Relaxed structures from a DFT study of an O vacancy holding one H in amorphous Ga2O3

They can include metastable forms and reference structures, such as a clean host or a free molecule. Learned potentials proposed many of the starting structures, and made any amorphous part.

A periodic cell (Ga72HO107, charge -1), relaxed in HSE06:
180
Lattice="12.7443 0 0 0 12.7443 0 0 0 12.7443" pbc="T T T"
Ga 7.99 12.038 0.242
O 3.495 11.221 0.282
O 4.212 3.875 0.383
O 9.756 7.67 0.645
O 8.98 10.475 0.63
O 10.845 3.942 0.677
Ga 1.695 10.955 0.726
O 6.335 11.266 0.728
O 0.922 12.638 0.72
O 1.593 5.218 0.761
Ga 8.018 7.031 0.76
O 7.766 5.258 0.926
O 5.268 6.326 0.898
Ga 11.812 12.473 0.914
Ga 8.725 3.659 1.06
Ga 5.919 4.475 1.084
Ga 6.03 9.469 1.05
O 12.719 7.467 1.165
Ga 2.181 1.224 1.286
O 1.075 2.716 1.418
O 6.898 2.902 1.408
O 8.396 0.516 1.565
Ga 12.02 2.917 1.634
Ga 2.723 3.968 1.617
Ga 4.683 11.752 1.628
O 11.558 10.808 1.693
O 11.206 1.218 1.77
O 7.103 8.256 1.847
Ga 11.038 7.351 1.87
Ga 1.483 6.644 2.033
O 3.074 7.655 2.019
O 3.35 2.409 2.32
O 1.547 9.979 2.291
Ga 9.747 10.434 2.336
Ga 6.964 1.39 2.413
O 4.757 10.057 2.406
O 5.406 0.404 2.495
O 9.299 3.172 2.718
Ga 4.529 6.479 2.654
O 2.824 12.701 2.667
Ga 3.16 9.254 2.921
Ga 9.625 1.219 3.045
O 5.573 4.904 2.956
O 2.933 5.319 2.966
O 10.75 8.87 3.007
O 10.438 6.24 3.133
Ga 12.584 10.126 3.129
O 12.034 3.815 3.283
Ga 4.165 1.354 3.509
Ga 10.31 4.485 3.535
O 8.13 10.11 3.5
O 10.006 11.953 3.585
Ga 6.999 8.604 3.795
O 0.123 11.829 3.781
O 0.859 6.627 3.866
O 5.319 7.71 3.869
O 7.918 1.129 3.978
O 5.652 2.202 4.327
O 8.271 7.337 4.317
Ga 1.734 12.692 4.252
O 10.771 1.695 4.46
Ga 5.629 4.017 4.539
Ga 9.983 8.044 4.544
Ga 11.626 0.112 4.675
Ga 12.7 2.84 4.697
Ga 2.151 5.465 4.743
O 3.066 9.133 4.703
O 12.709 9.348 4.851
Ga 8.934 11.135 4.894
O 0.498 1.14 5.045
O 3.113 1.262 5.033
O 1.67 3.67 4.972
O 9.402 4.596 5.16
Ga 6.784 0.939 5.428
Ga 0.068 7.359 5.395
Ga 8.119 5.913 5.535
O 9.955 9.702 5.46
O 2.542 11.578 5.451
O 3.265 6.686 5.643
Ga 4.496 8.163 5.569
O 6.359 9.339 5.729
O 4.216 4.208 5.761
O 6.628 4.948 5.751
O 11.012 7.111 5.794
O 5.358 12.392 5.844
O 7.837 12.051 6.004
Ga 2.993 2.853 6.117
Ga 1.913 9.903 6.051
O 11.933 3.63 6.189
O 10.935 12.027 6.219
Ga 11.59 10.192 6.325
O 0.998 5.848 6.446
Ga 3.651 0.01 6.488
Ga 10.145 3.658 6.573
Ga 6.408 11.015 6.59
O 5.585 7.185 6.815
O 0.97 8.267 6.8
O 6.932 1.984 6.934
O 8.448 7.101 6.923
Ga 5.068 5.388 7.052
O 0.487 10.812 7.102
O 3.344 9.109 7.182
O 3.967 1.7 7.338
O 9.723 2.038 7.254
Ga 0.482 4.317 7.294
Ga 2.427 7.054 7.319
Ga 7.046 8.276 7.329
Ga 10.71 0.487 7.622
O 2.041 3.402 7.649
Ga 10.198 7.049 7.653
O 11.096 9.05 7.76
O 9.766 4.95 7.854
O 8.096 9.932 7.936
O 2.804 11.927 8.014
O 12.413 0.818 8.246
Ga 5.453 2.268 8.238
O 3.573 5.822 8.176
O 5.554 10.698 8.216
Ga 8.126 1.419 8.254
O 5.716 4.14 8.365
Ga 0.895 12.102 8.365
O 11.861 6.655 8.506
Ga 0.058 8.287 8.483
Ga 3.738 10.352 8.506
O 9.276 0.048 8.735
O 12.466 3.905 8.93
Ga 9.781 9.727 9.021
O 6.362 0.847 9.078
O 1.792 7.359 9.135
O 6.605 8.253 9.212
O 9.53 7.764 9.322
Ga 2.628 3.132 9.379
Ga 8.917 4.352 9.37
H 0.354 9.506 9.43
Ga 7.001 10.069 9.525
O 8.093 2.731 9.595
O 10.98 11.137 9.623
Ga 12.527 2.146 9.763
Ga 11.738 5.385 9.816
O 1.593 1.705 9.862
O 7.635 5.557 9.864
O 4.271 2.617 9.988
Ga 3.122 6.133 9.967
Ga 6.002 4.708 10.114
Ga 7.924 7.337 10.11
O 3.28 9.607 10.157
O 0.922 11.954 10.218
O 10.869 1.672 10.46
O 2.219 4.575 10.502
O 8.668 10.034 10.535
O 3.86 12.189 10.514
Ga 5.616 12.735 10.474
Ga 10.038 12.668 10.529
O 10.256 4.618 10.569
O 4.935 6.085 10.633
Ga 1.823 8.525 10.804
O 6.044 10.966 10.824
Ga 2.301 0.337 10.898
Ga 12.213 10.793 11.06
O 8.36 0.185 11.4
Ga 7.51 2.086 11.353
O 12.483 6.011 11.363
O 12.635 3.176 11.508
O 6.268 3.614 11.546
Ga 4.307 10.47 11.454
O 2.886 7.156 11.571
O 11.225 9.097 11.575
Ga 10.712 3.174 11.699
O 5.917 1.139 11.895
Ga 4.574 2.519 11.884
Ga 0.913 4.673 11.874
O 7.836 7.882 11.86
Ga 12.628 7.863 11.982
O 11.197 12.103 11.981
Ga 9.413 9.141 12.069
O 0.944 10.144 12.067
O 8.944 2.768 12.239
Ga 4.596 7.123 12.161
O 3.005 1.365 12.334
O 5.018 8.919 12.369

A periodic cell (Ga72HO107, charge +1), relaxed in r2SCAN:
180
Lattice="12.7443 0 0 0 12.7443 0 0 0 12.7443" pbc="T T T"
O 3.377 11.112 0.211
Ga 7.871 12.051 0.219
O 4.248 3.853 0.556
O 8.895 10.49 0.604
Ga 1.605 10.727 0.595
O 0.902 12.444 0.614
O 10.828 3.991 0.697
O 9.72 7.704 0.679
O 6.204 11.295 0.72
O 1.581 5.226 0.812
Ga 7.961 7.077 0.785
Ga 11.789 12.386 0.842
O 5.17 6.357 0.936
O 7.728 5.299 0.962
Ga 8.679 3.679 1.076
Ga 5.937 9.501 1.09
O 1.003 2.631 1.16
Ga 5.917 4.559 1.217
O 12.663 7.458 1.233
Ga 2.073 1.117 1.314
O 6.863 2.941 1.424
O 8.355 0.53 1.51
Ga 11.988 2.872 1.58
Ga 2.682 3.929 1.646
O 11.51 10.713 1.616
Ga 4.49 11.792 1.624
O 11.181 1.155 1.666
Ga 10.956 7.315 1.94
O 7.027 8.283 1.87
O 3.041 7.653 1.982
Ga 1.469 6.632 2.107
O 1.448 9.864 2.219
Ga 9.691 10.4 2.304
O 5.318 0.488 2.377
Ga 6.932 1.393 2.394
O 4.655 10.097 2.42
O 3.027 2.391 2.528
O 2.812 12.601 2.622
O 9.295 3.12 2.698
Ga 4.484 6.509 2.717
Ga 3.086 9.248 2.917
Ga 9.619 1.165 2.974
O 2.911 5.314 2.993
O 5.593 4.976 3.051
O 10.719 8.851 3.053
Ga 12.518 10.064 3.113
O 12.067 3.764 3.235
O 10.403 6.178 3.173
Ga 4.161 1.399 3.495
Ga 10.324 4.413 3.528
O 8.105 10.111 3.5
O 10.02 11.917 3.541
O 0.128 11.78 3.71
Ga 6.954 8.615 3.839
O 7.922 1.061 3.932
O 0.81 6.598 3.898
O 5.256 7.747 3.921
Ga 1.746 12.617 4.245
O 5.682 2.192 4.285
O 8.232 7.319 4.302
O 10.803 1.651 4.375
Ga 11.633 0.058 4.622
Ga 5.642 3.996 4.58
Ga 9.932 8.039 4.604
Ga 12.677 2.752 4.66
Ga 2.1 5.401 4.738
O 2.914 8.993 4.673
O 12.687 9.324 4.875
Ga 8.943 11.133 4.873
O 3.134 1.2 5.031
O 1.639 3.608 4.991
O 0.513 1.061 5.059
O 9.362 4.546 5.134
Ga 6.825 0.898 5.397
Ga 0.046 7.368 5.441
O 2.572 11.509 5.435
Ga 8.101 5.886 5.518
O 9.921 9.694 5.502
Ga 4.409 8.15 5.627
O 3.245 6.593 5.67
O 4.219 4.122 5.782
O 6.628 4.9 5.833
O 10.986 7.081 5.817
O 6.379 9.318 5.753
O 5.413 12.364 5.84
Ga 1.897 9.838 6.047
O 7.907 12.074 6.023
Ga 2.968 2.792 6.118
O 11.889 3.559 6.14
O 10.965 12.008 6.195
Ga 11.588 10.177 6.319
O 0.936 5.76 6.441
Ga 3.691 12.722 6.443
Ga 10.111 3.642 6.554
Ga 6.506 10.997 6.611
O 6.992 1.992 6.883
O 5.518 7.143 6.862
O 8.435 7.072 6.912
O 0.997 8.21 6.871
Ga 5.056 5.318 7.068
O 3.44 9.218 7.097
O 0.503 10.763 7.112
O 9.754 2.002 7.22
Ga 0.42 4.213 7.262
Ga 2.337 6.793 7.297
Ga 7.013 8.218 7.31
O 3.989 1.672 7.354
Ga 10.73 0.446 7.604
O 1.947 3.242 7.647
Ga 10.202 6.971 7.655
O 9.777 4.946 7.843
O 11.129 9.055 7.768
O 8.073 9.929 7.893
O 2.812 12.005 8.016
Ga 5.537 2.227 8.103
Ga 8.188 1.448 8.237
O 3.528 5.53 8.173
O 5.614 10.81 8.244
O 12.412 0.783 8.314
Ga 0.92 12.133 8.263
Ga 3.813 10.438 8.41
O 5.651 4.051 8.466
O 11.893 6.668 8.511
Ga 0.013 8.388 8.601
O 9.295 0.048 8.736
O 12.434 3.913 8.927
Ga 9.731 9.702 8.937
O 6.428 0.919 9.103
O 1.986 7.211 9.072
O 6.57 8.255 9.199
O 9.508 7.751 9.288
Ga 2.57 3.153 9.372
Ga 8.945 4.414 9.391
Ga 6.997 10.064 9.506
O 10.949 11.097 9.509
O 8.193 2.759 9.582
Ga 12.487 2.181 9.812
Ga 11.798 5.441 9.85
O 7.601 5.577 9.85
O 1.523 1.664 9.954
Ga 3.154 6.071 9.964
Ga 7.904 7.357 10.103
O 3.264 9.765 10.07
O 0.917 11.583 10.103
O 4.021 2.344 10.236
Ga 5.979 4.761 10.155
H 1.745 11.088 10.227
Ga 1.835 8.588 10.371
O 8.669 10.033 10.493
O 3.957 12.218 10.508
Ga 5.75 12.72 10.484
Ga 10.035 12.654 10.516
O 10.87 1.684 10.55
O 2.229 4.557 10.557
O 10.27 4.764 10.61
O 4.852 6.098 10.745
Ga 2.866 0.856 10.876
Ga 12.088 10.612 10.909
O 6.097 10.942 10.858
Ga 7.555 2.083 11.297
O 12.672 6.289 11.313
O 8.361 0.175 11.37
O 12.57 3.394 11.437
O 6.243 3.586 11.502
O 2.671 7.303 11.521
O 11.133 9.028 11.531
Ga 4.344 10.476 11.454
Ga 10.672 3.261 11.712
O 6.018 1.111 11.937
Ga 0.929 4.776 11.91
O 7.805 7.896 11.858
O 11.237 11.982 11.88
O 0.86 9.594 11.983
Ga 4.725 2.535 12.08
Ga 9.305 9.156 12.063
O 8.913 2.848 12.223
Ga 12.467 7.942 12.193
Ga 4.365 7.172 12.262
O 4.972 8.914 12.366
O 3.236 1.32 12.607

A periodic cell (Ga72HO107, charge +1), relaxed in HSE06:
180
Lattice="12.7443 0 0 0 12.7443 0 0 0 12.7443" pbc="T T T"
O 3.38 11.114 0.212
Ga 7.878 12.047 0.22
O 4.257 3.848 0.559
O 8.9 10.487 0.608
Ga 1.61 10.724 0.598
O 0.904 12.434 0.627
O 10.824 3.957 0.697
O 9.714 7.705 0.692
O 6.208 11.289 0.719
O 1.583 5.221 0.815
Ga 7.963 7.07 0.785
O 5.147 6.355 0.936
Ga 11.793 12.375 0.85
O 7.717 5.295 0.965
Ga 8.662 3.667 1.069
Ga 5.929 9.499 1.09
O 0.993 2.619 1.158
Ga 5.911 4.565 1.231
O 12.653 7.444 1.235
Ga 2.071 1.119 1.312
O 6.852 2.943 1.429
O 8.343 0.53 1.509
Ga 11.983 2.847 1.582
Ga 2.692 3.933 1.644
O 11.51 10.709 1.634
Ga 4.495 11.791 1.621
O 11.178 1.136 1.675
Ga 10.949 7.309 1.949
O 7.016 8.275 1.86
O 3.026 7.651 2.007
Ga 1.461 6.625 2.111
O 1.451 9.869 2.224
Ga 9.694 10.389 2.307
O 5.305 0.489 2.378
Ga 6.92 1.388 2.385
O 4.645 10.097 2.408
O 3.02 2.397 2.526
O 2.805 12.616 2.629
O 9.283 3.113 2.687
Ga 4.473 6.512 2.716
Ga 3.083 9.249 2.925
Ga 9.603 1.16 2.976
O 2.903 5.314 2.994
O 5.578 4.98 3.055
O 10.711 8.841 3.059
Ga 12.523 10.067 3.12
O 12.056 3.741 3.235
O 10.398 6.152 3.154
Ga 4.147 1.404 3.494
Ga 10.317 4.396 3.517
O 8.108 10.084 3.5
O 10.003 11.906 3.538
O 0.12 11.775 3.725
Ga 6.957 8.595 3.83
O 7.899 1.055 3.922
O 0.807 6.597 3.905
O 5.253 7.751 3.916
Ga 1.739 12.619 4.241
O 5.667 2.195 4.288
O 8.242 7.318 4.31
O 10.776 1.641 4.373
Ga 11.625 0.067 4.614
Ga 5.643 3.997 4.579
Ga 9.928 8.06 4.619
Ga 12.695 2.769 4.661
Ga 2.099 5.412 4.74
O 2.931 9.017 4.682
O 12.675 9.32 4.874
Ga 8.93 11.123 4.862
O 0.505 1.074 5.018
O 3.129 1.213 5.037
O 1.645 3.625 5.014
O 9.374 4.541 5.134
Ga 6.816 0.889 5.392
Ga 0.045 7.378 5.443
O 2.56 11.525 5.442
Ga 8.114 5.878 5.517
O 9.926 9.709 5.507
Ga 4.414 8.152 5.627
O 3.236 6.607 5.666
O 4.226 4.133 5.783
O 6.636 4.9 5.821
O 10.987 7.096 5.817
O 6.376 9.31 5.758
O 5.404 12.362 5.84
O 7.889 12.055 6.005
Ga 2.984 2.802 6.127
O 11.902 3.55 6.145
Ga 1.913 9.846 6.061
O 10.99 12.018 6.199
Ga 11.596 10.184 6.32
Ga 3.687 12.732 6.438
O 0.936 5.764 6.451
Ga 10.126 3.643 6.552
Ga 6.489 10.99 6.602
O 7.002 1.967 6.883
O 5.522 7.139 6.852
O 8.438 7.069 6.905
O 0.999 8.213 6.868
Ga 5.062 5.32 7.067
O 3.447 9.232 7.101
O 0.512 10.758 7.115
O 9.766 2.008 7.221
O 4.008 1.676 7.347
Ga 0.439 4.207 7.257
Ga 2.337 6.794 7.295
Ga 7.017 8.214 7.306
Ga 10.742 0.456 7.601
O 1.965 3.245 7.657
Ga 10.203 6.962 7.654
O 9.78 4.945 7.836
O 11.135 9.071 7.772
O 8.072 9.923 7.9
O 2.812 12.01 8.011
Ga 5.554 2.23 8.094
Ga 8.204 1.454 8.237
O 3.536 5.542 8.167
O 5.614 10.809 8.241
O 12.42 0.777 8.322
Ga 0.921 12.124 8.267
Ga 3.813 10.448 8.415
O 5.655 4.053 8.459
O 11.886 6.672 8.52
Ga 0.007 8.388 8.594
O 9.316 0.067 8.739
O 12.448 3.915 8.921
Ga 9.723 9.695 8.939
O 6.437 0.941 9.12
O 2.01 7.228 9.064
O 6.576 8.249 9.19
O 9.507 7.75 9.274
Ga 2.56 3.159 9.388
Ga 8.951 4.421 9.387
Ga 6.992 10.056 9.501
O 10.926 11.086 9.535
O 8.205 2.766 9.572
Ga 12.49 2.19 9.817
O 7.607 5.579 9.845
Ga 11.812 5.437 9.851
O 1.52 1.672 9.973
Ga 3.162 6.079 9.954
Ga 5.987 4.763 10.146
Ga 7.91 7.359 10.097
O 3.255 9.784 10.073
O 0.904 11.563 10.097
H 1.729 11.075 10.232
O 4.009 2.354 10.25
Ga 1.839 8.591 10.365
O 8.653 10.001 10.494
O 3.953 12.231 10.513
Ga 5.744 12.725 10.479
Ga 10.045 12.658 10.523
O 10.887 1.684 10.567
O 2.23 4.575 10.552
O 10.28 4.761 10.598
O 4.857 6.093 10.738
O 6.086 10.947 10.841
Ga 2.873 0.871 10.885
Ga 12.079 10.605 10.918
Ga 7.555 2.083 11.28
O 12.679 6.299 11.311
O 8.373 0.171 11.376
O 12.568 3.424 11.424
O 6.242 3.577 11.479
O 2.687 7.312 11.509
O 11.131 9.024 11.546
Ga 4.343 10.481 11.453
Ga 10.67 3.265 11.71
O 6.023 1.114 11.927
Ga 0.934 4.79 11.909
O 7.82 7.873 11.856
O 11.247 11.981 11.887
O 0.857 9.59 11.994
Ga 4.734 2.537 12.08
Ga 9.302 9.148 12.068
O 8.902 2.859 12.21
Ga 4.378 7.173 12.246
Ga 12.469 7.944 12.2
O 4.973 8.917 12.362
O 3.24 1.323 12.613

A periodic cell (Ga72HO107, charge +1), relaxed in r2SCAN:
180
Lattice="12.7443 0 0 0 12.7443 0 0 0 12.7443" pbc="T T T"
O 3.403 11.113 0.199
Ga 7.932 12.055 0.224
O 4.16 3.824 0.42
O 0.969 12.458 0.509
O 8.952 10.5 0.608
Ga 1.638 10.705 0.594
O 10.871 4.016 0.714
Ga 8.039 7.071 0.749
O 9.79 7.731 0.696
O 6.252 11.293 0.654
O 1.567 5.217 0.801
O 5.163 6.328 0.823
O 7.745 5.31 0.927
Ga 11.839 12.444 0.866
Ga 5.894 4.497 0.991
Ga 5.998 9.488 1
Ga 8.686 3.707 1.097
O 12.712 7.461 1.232
Ga 2.154 1.133 1.334
O 1.04 2.623 1.312
O 6.89 2.931 1.406
O 8.395 0.518 1.543
Ga 12.013 2.913 1.631
Ga 2.68 3.912 1.621
O 11.563 10.755 1.617
Ga 4.563 11.771 1.596
O 11.198 1.201 1.682
O 7.076 8.279 1.805
Ga 11.024 7.368 1.969
O 3.047 7.64 1.968
Ga 1.481 6.601 2.127
O 1.49 9.909 2.246
O 4.731 10.067 2.348
Ga 9.756 10.424 2.306
O 5.389 0.429 2.413
Ga 6.962 1.397 2.385
O 3.203 2.382 2.447
Ga 4.523 6.476 2.607
O 2.859 12.606 2.631
O 9.316 3.171 2.717
O 5.559 4.912 2.897
Ga 3.152 9.245 2.852
Ga 9.633 1.21 3.001
O 2.904 5.307 2.962
O 10.827 8.9 3.098
Ga 12.584 10.243 3.138
O 10.463 6.243 3.223
O 12.07 3.808 3.284
Ga 4.205 1.345 3.504
O 8.154 10.111 3.453
O 0.146 12.054 3.5
Ga 10.335 4.464 3.558
O 10.057 11.932 3.579
Ga 6.997 8.611 3.746
O 5.319 7.704 3.814
O 7.933 1.125 3.948
O 0.846 6.6 3.946
O 5.659 2.214 4.323
O 8.264 7.337 4.28
Ga 1.735 12.719 4.267
O 10.798 1.701 4.412
Ga 5.586 4.035 4.481
Ga 11.649 0.117 4.643
Ga 9.972 8.034 4.586
O 3.116 9.193 4.632
Ga 12.672 2.803 4.722
Ga 2.238 5.394 4.764
Ga 8.926 11.13 4.857
O 3.109 1.22 5.006
O 1.647 3.629 5.004
O 0.061 9.743 4.954
O 0.491 1.116 5.178
O 9.382 4.583 5.168
Ga 6.819 0.975 5.415
Ga 8.083 5.903 5.487
Ga 4.523 8.182 5.502
O 9.915 9.693 5.502
O 2.397 11.587 5.548
O 3.242 6.753 5.58
Ga 0.053 7.089 5.561
O 4.14 4.26 5.687
O 6.588 4.935 5.726
O 6.367 9.348 5.65
O 5.359 12.405 5.756
O 10.987 7.094 5.852
Ga 1.868 9.821 5.912
O 7.866 12.074 5.984
Ga 2.989 2.837 6.116
O 11.91 3.673 6.186
O 11.035 12.039 6.231
Ga 11.545 10.207 6.328
Ga 3.674 0.028 6.456
O 1.061 5.773 6.514
Ga 6.417 11.032 6.495
Ga 10.12 3.656 6.593
O 5.581 7.207 6.778
O 0.907 8.263 6.788
O 6.987 2.022 6.921
O 8.42 7.071 6.895
Ga 5.106 5.384 7.027
O 3.303 9.123 7.123
O 4.042 1.738 7.276
O 9.766 2.018 7.263
Ga 0.488 4.239 7.328
Ga 2.476 7.069 7.269
Ga 7.048 8.282 7.294
O 0.503 10.888 7.477
Ga 10.766 0.474 7.653
O 2.011 3.27 7.693
Ga 10.138 6.919 7.677
O 11.178 9.104 7.789
O 9.729 4.938 7.892
O 8.121 9.928 7.878
O 3.603 5.771 8.104
O 5.587 10.725 8.124
O 2.897 12.063 8.057
Ga 5.504 2.296 8.218
H 0.368 10.292 8.239
O 12.437 0.896 8.341
Ga 8.161 1.435 8.263
O 5.743 4.161 8.388
Ga 3.781 10.408 8.372
O 11.85 6.61 8.479
Ga 0.02 8.24 8.63
Ga 1.083 12.398 8.552
O 9.312 0.06 8.759
O 6.39 0.859 9.049
O 12.452 3.927 8.965
O 1.843 7.234 9.046
Ga 9.779 9.729 8.955
O 6.598 8.282 9.184
O 9.528 7.76 9.288
Ga 2.627 3.031 9.421
Ga 8.908 4.392 9.45
Ga 7.022 10.106 9.457
O 11.008 11.146 9.54
O 8.117 2.748 9.627
Ga 12.522 2.213 9.846
O 1.581 1.571 9.95
Ga 11.772 5.43 9.867
O 7.601 5.587 9.924
Ga 3.101 6.081 9.898
O 4.285 2.582 10.014
O 3.402 9.645 10.014
Ga 7.911 7.374 10.097
Ga 5.95 4.757 10.152
O 1.022 11.776 10.344
Ga 1.867 8.677 10.369
Ga 5.633 0.03 10.457
O 2.228 4.537 10.5
O 8.7 10.075 10.482
Ga 10.043 12.685 10.549
O 10.894 1.702 10.577
O 10.271 4.731 10.636
O 3.882 12.216 10.567
O 4.817 6.11 10.671
O 6.091 10.998 10.763
Ga 12.182 10.727 10.937
Ga 2.306 0.254 11.128
O 12.665 6.295 11.297
O 8.373 0.222 11.407
Ga 7.528 2.115 11.378
Ga 4.367 10.481 11.391
O 12.625 3.359 11.485
O 2.654 7.303 11.463
O 11.194 9.084 11.526
O 6.234 3.68 11.607
Ga 10.701 3.246 11.754
O 7.88 7.931 11.849
O 5.952 1.162 11.896
Ga 4.58 2.504 11.914
Ga 0.962 4.795 11.877
O 11.228 12.018 11.931
Ga 9.368 9.193 12.045
O 0.916 9.567 11.988
Ga 4.368 7.18 12.168
Ga 12.49 7.952 12.193
O 8.933 2.856 12.256
O 4.996 8.917 12.305
O 3.069 1.323 12.447

A periodic cell (Ga72HO107, charge +1), relaxed in HSE06:
180
Lattice="12.7443 0 0 0 12.7443 0 0 0 12.7443" pbc="T T T"
O 3.406 11.12 0.195
Ga 7.947 12.061 0.225
O 4.173 3.801 0.43
O 8.956 10.504 0.606
Ga 1.638 10.726 0.602
O 6.27 11.286 0.639
O 0.953 12.461 0.553
O 10.874 4.014 0.732
Ga 8.041 7.058 0.738
O 9.778 7.726 0.707
O 1.585 5.214 0.796
O 5.145 6.316 0.82
O 7.731 5.305 0.927
Ga 11.827 12.446 0.864
Ga 5.888 4.493 1.008
Ga 6.005 9.481 0.976
Ga 8.669 3.701 1.094
O 12.714 7.446 1.228
Ga 2.145 1.131 1.349
O 1.038 2.621 1.316
O 6.882 2.929 1.41
O 8.376 0.528 1.544
Ga 12.012 2.9 1.632
Ga 2.685 3.901 1.618
O 11.555 10.761 1.612
Ga 4.594 11.763 1.56
O 11.185 1.199 1.676
O 7.074 8.269 1.782
Ga 11.026 7.357 1.956
O 3.047 7.627 1.97
Ga 1.485 6.59 2.122
O 1.498 9.914 2.248
O 4.737 10.064 2.313
Ga 9.757 10.417 2.301
O 5.359 0.429 2.4
Ga 6.934 1.391 2.38
O 3.188 2.381 2.466
Ga 4.521 6.463 2.604
O 9.302 3.179 2.712
O 2.831 12.62 2.673
Ga 3.166 9.242 2.814
O 5.553 4.899 2.904
Ga 9.604 1.219 2.998
O 2.907 5.299 2.958
O 10.845 8.894 3.082
Ga 12.578 10.233 3.129
O 10.472 6.231 3.206
O 12.068 3.788 3.29
O 8.16 10.078 3.444
Ga 4.164 1.314 3.516
Ga 10.337 4.457 3.549
O 0.115 12.031 3.519
O 10.025 11.927 3.56
Ga 7.018 8.576 3.719
O 5.342 7.684 3.797
O 7.899 1.123 3.94
O 0.862 6.597 3.946
O 5.625 2.186 4.331
O 8.285 7.324 4.282
Ga 1.701 12.697 4.283
O 10.761 1.698 4.399
Ga 5.601 4.01 4.48
Ga 11.615 0.125 4.621
Ga 9.991 8.031 4.572
O 3.183 9.19 4.591
Ga 12.699 2.819 4.727
Ga 2.244 5.395 4.754
Ga 8.917 11.115 4.842
O 0.076 9.732 4.95
O 3.084 1.194 5.042
O 1.67 3.635 5.026
O 0.463 1.119 5.142
O 9.412 4.585 5.171
Ga 6.797 0.948 5.411
Ga 8.108 5.894 5.498
Ga 4.567 8.152 5.492
O 9.935 9.698 5.467
O 3.253 6.751 5.562
Ga 0.075 7.094 5.563
O 2.315 11.555 5.589
O 4.173 4.236 5.699
O 6.623 4.905 5.713
O 6.366 9.318 5.654
O 11.015 7.093 5.821
Ga 1.92 9.746 5.828
O 5.317 12.378 5.756
O 7.824 12.034 5.95
Ga 3.014 2.829 6.136
O 11.94 3.657 6.204
O 11 12.057 6.208
Ga 11.553 10.214 6.309
Ga 3.642 0.005 6.474
O 1.077 5.783 6.513
Ga 6.378 11.005 6.471
Ga 10.149 3.676 6.6
O 5.621 7.168 6.761
O 0.94 8.29 6.768
O 6.993 1.96 6.933
O 8.459 7.077 6.888
Ga 5.142 5.351 7.025
O 3.346 9.098 7.08
O 4.047 1.704 7.299
O 9.778 2.034 7.259
Ga 0.519 4.245 7.332
Ga 2.51 7.049 7.259
Ga 7.071 8.266 7.289
Ga 10.81 0.518 7.625
O 2.039 3.277 7.702
Ga 10.19 6.974 7.667
O 11.125 9.046 7.738
O 0.18 10.898 7.722
O 9.768 4.957 7.892
O 8.13 9.91 7.886
O 2.846 11.993 8.045
O 3.642 5.75 8.088
O 5.582 10.712 8.115
Ga 5.519 2.264 8.226
Ga 8.196 1.435 8.275
O 12.457 0.902 8.379
O 5.761 4.128 8.391
Ga 3.782 10.364 8.355
H 12.187 10.869 8.415
O 11.892 6.673 8.476
Ga 0.034 8.371 8.586
Ga 1.06 12.328 8.582
O 9.399 0.086 8.789
O 12.485 3.961 8.971
O 1.913 7.241 9.015
Ga 9.768 9.686 8.966
O 6.432 0.871 9.092
O 6.612 8.271 9.173
O 9.533 7.746 9.302
Ga 2.645 3.047 9.434
Ga 8.938 4.41 9.441
Ga 7.024 10.094 9.45
O 11.082 11.031 9.519
O 8.161 2.758 9.622
Ga 11.797 5.479 9.844
Ga 12.547 2.248 9.865
O 7.61 5.578 9.912
Ga 3.132 6.091 9.876
O 1.592 1.62 9.992
O 4.291 2.569 10.027
O 3.384 9.651 10.005
Ga 5.962 4.749 10.145
Ga 7.914 7.362 10.094
Ga 1.851 8.658 10.337
O 1.023 11.816 10.401
Ga 5.647 0.025 10.472
O 2.257 4.559 10.497
O 8.701 10.07 10.483
Ga 10.064 0.024 10.581
O 10.924 1.745 10.61
O 10.3 4.767 10.619
O 3.894 12.227 10.563
O 4.834 6.107 10.666
O 6.082 10.986 10.746
Ga 12.2 10.702 10.985
Ga 2.328 0.283 11.117
O 12.685 6.314 11.293
O 8.391 0.243 11.42
Ga 7.534 2.135 11.367
Ga 4.353 10.479 11.373
O 12.635 3.403 11.491
O 2.663 7.311 11.45
O 6.239 3.668 11.591
O 11.191 9.079 11.566
Ga 10.715 3.303 11.758
O 7.891 7.919 11.842
O 5.969 1.161 11.901
Ga 4.593 2.491 11.92
Ga 0.986 4.825 11.863
O 11.223 12.024 11.91
Ga 9.366 9.188 12.048
O 0.9 9.593 12.016
O 8.937 2.89 12.242
Ga 4.37 7.177 12.158
Ga 12.508 7.959 12.193
O 4.992 8.917 12.293
O 3.083 1.302 12.472
